Relaxed structures: Pm-3m Mg3NF3(100) on Fm-3m GeTe(100)

1 cell of Mg3NF3(100) on 1 of GeTe(100), with [001] along [011]; the film is strained by +0.5% and +0.5% in the plane and +0.0% along its normal. The learned potential PET-MAD placed the film on the substrate, for up to three pairs of terminations. DFT then relaxed up to 6 Å on each side of the interface, with the rest of the substrate held and the rest of the film rigid, and the same atoms of each slab alone.

The interface (15 F, 8 Ge, 15 Mg, 5 N and 8 Te atoms), relaxed in r2SCAN+rVV10:
51
Lattice="4.2036 0 0 0 4.2036 0 0 0 56" pbc="T T F"
Te 0.001 4.084 6.842
Ge 2.103 2.269 7.014
Ge 4.2 0.091 9.677
Te 2.103 2.001 9.796
Te 0 0 12.819
Ge 2.102 2.102 12.819
Ge 0 0 15.791
Te 2.102 2.102 15.791
Te 0 0 18.764
Ge 2.102 2.102 18.764
Ge 0 0 21.736
Te 2.102 2.102 21.736
Ge 2.098 2.251 24.559
Te 0.005 4.175 24.668
Te 2.12 2.126 27.736
Ge 0.029 0.074 28.09
N 0.033 0.077 30.328
Mg 2.135 0.078 30.38
Mg 0.034 2.179 30.38
F 2.136 2.181 30.794
Mg 0.034 0.08 32.499
F 2.136 0.079 32.489
F 0.034 2.182 32.489
N 0.035 0.081 34.581
Mg 2.136 0.081 34.581
Mg 0.035 2.183 34.581
F 2.137 2.183 34.591
Mg 0.035 0.083 36.673
F 2.137 0.083 36.673
F 0.035 2.184 36.673
N 0.035 0.083 38.763
Mg 2.137 0.083 38.763
Mg 0.035 2.184 38.763
F 2.137 2.184 38.763
Mg 0.035 0.083 40.853
F 2.137 0.083 40.853
F 0.035 2.184 40.853
N 0.035 0.083 42.943
Mg 2.137 0.083 42.943
Mg 0.035 2.184 42.943
F 2.137 2.184 42.943
Mg 0.034 0.081 45.034
F 2.135 0.082 45.033
F 0.031 2.183 45.033
N 0.032 0.08 47.119
Mg 2.134 0.08 47.146
Mg 0.03 2.182 47.146
F 2.134 2.183 47.107
Mg 0.032 0.078 49.167
F 2.132 0.079 49.236
F 0.03 2.183 49.237

The strained slab of Pm-3m Mg3NF3(100) alone (15 F, 15 Mg and 5 N atoms), relaxed in r2SCAN+rVV10:
35
Lattice="4.2036 0 0 0 4.2036 0 0 0 33.6" pbc="T T F"
F 2.15 2.182 7.285
N 0.048 0.08 7.495
Mg 2.15 0.08 7.472
Mg 0.048 2.182 7.472
Mg 0.048 0.081 9.585
F 2.15 0.08 9.579
F 0.048 2.182 9.579
N 0.049 0.081 11.68
Mg 2.151 0.081 11.681
Mg 0.049 2.183 11.681
F 2.151 2.183 11.676
Mg 0.05 0.082 13.776
F 2.152 0.082 13.776
F 0.05 2.183 13.776
N 0.05 0.082 15.866
Mg 2.152 0.082 15.866
Mg 0.05 2.183 15.866
F 2.152 2.183 15.866
Mg 0.05 0.082 17.956
F 2.152 0.082 17.956
F 0.05 2.183 17.956
N 0.05 0.082 20.046
Mg 2.152 0.082 20.046
Mg 0.05 2.183 20.046
F 2.152 2.183 20.046
Mg 0.048 0.08 22.136
F 2.149 0.081 22.136
F 0.045 2.183 22.136
N 0.046 0.079 24.221
Mg 2.148 0.079 24.248
Mg 0.045 2.181 24.249
F 2.148 2.182 24.21
Mg 0.046 0.077 26.27
F 2.146 0.078 26.338
F 0.044 2.182 26.339

The interface (15 F, 8 Ge, 15 Mg, 5 N and 8 Te atoms), relaxed in r2SCAN+rVV10:
51
Lattice="4.2036 0 0 0 4.2036 0 0 0 56" pbc="T T F"
Te 0.001 4.084 6.571
Ge 2.103 2.269 6.743
Ge 4.2 0.091 9.406
Te 2.103 2.001 9.525
Te 0 0 12.548
Ge 2.102 2.102 12.548
Ge 0 0 15.52
Te 2.102 2.102 15.52
Te 0 0 18.493
Ge 2.102 2.102 18.493
Ge 0 0 21.465
Te 2.102 2.102 21.465
Ge 2.104 2.191 24.544
Te 0.004 4.114 24.5
Ge 0.005 0.108 27.29
Te 2.106 1.983 27.373
F 4.202 2.055 30.335
F 2.1 4.162 30.337
Mg 2.101 2.066 30.418
Mg 4.203 2.058 32.444
Mg 2.101 4.161 32.444
N 2.101 2.059 32.462
F 4.203 4.16 32.466
F 0 2.057 34.548
F 2.102 4.16 34.548
Mg 2.102 2.058 34.552
Mg 0.001 2.057 36.644
N 2.102 2.057 36.644
F 0.001 4.159 36.644
Mg 2.102 4.159 36.644
F 0.001 2.057 38.734
Mg 2.102 2.057 38.734
F 2.102 4.159 38.734
Mg 0.001 2.057 40.824
N 2.102 2.057 40.824
F 0.001 4.159 40.824
Mg 2.102 4.159 40.824
F 0.001 2.057 42.914
Mg 2.102 2.057 42.914
F 2.102 4.159 42.914
Mg 0 2.056 45.01
N 2.102 2.056 45.003
F 0 4.159 44.999
Mg 2.103 4.157 45.011
Mg 2.099 2.054 47.106
F 4.202 2.054 47.099
F 2.097 4.156 47.099
N 2.097 2.054 49.195
Mg 4.199 2.054 49.229
Mg 2.097 4.155 49.228
F 4.199 4.157 49.429

The strained slab of Pm-3m Mg3NF3(100) alone (15 F, 15 Mg and 5 N atoms), relaxed in r2SCAN+rVV10:
35
Lattice="4.2036 0 0 0 4.2036 0 0 0 33.6" pbc="T T F"
F 0.002 2.048 7.243
F 2.103 4.149 7.243
Mg 2.104 2.048 7.34
Mg 0.002 2.047 9.355
N 2.104 2.048 9.374
F 0.002 4.149 9.379
Mg 2.104 4.149 9.355
F 0.003 2.048 11.457
Mg 2.105 2.048 11.463
F 2.105 4.15 11.457
Mg 0.004 2.049 13.554
N 2.106 2.049 13.554
F 0.004 4.151 13.554
Mg 2.106 4.151 13.554
F 0.004 2.049 15.644
Mg 2.106 2.049 15.644
F 2.106 4.151 15.644
Mg 0.004 2.049 17.734
N 2.106 2.049 17.734
F 0.004 4.151 17.734
Mg 2.106 4.151 17.734
F 0.004 2.049 19.824
Mg 2.106 2.049 19.824
F 2.106 4.151 19.824
Mg 0.003 2.048 21.92
N 2.106 2.047 21.913
Mg 2.106 4.149 21.921
F 0.003 4.151 21.91
F 0.002 2.046 24.009
Mg 2.102 2.045 24.016
F 2.1 4.148 24.009
N 2.101 2.046 26.105
Mg 4.203 2.046 26.139
Mg 2.1 4.147 26.138
F 4.203 4.148 26.339
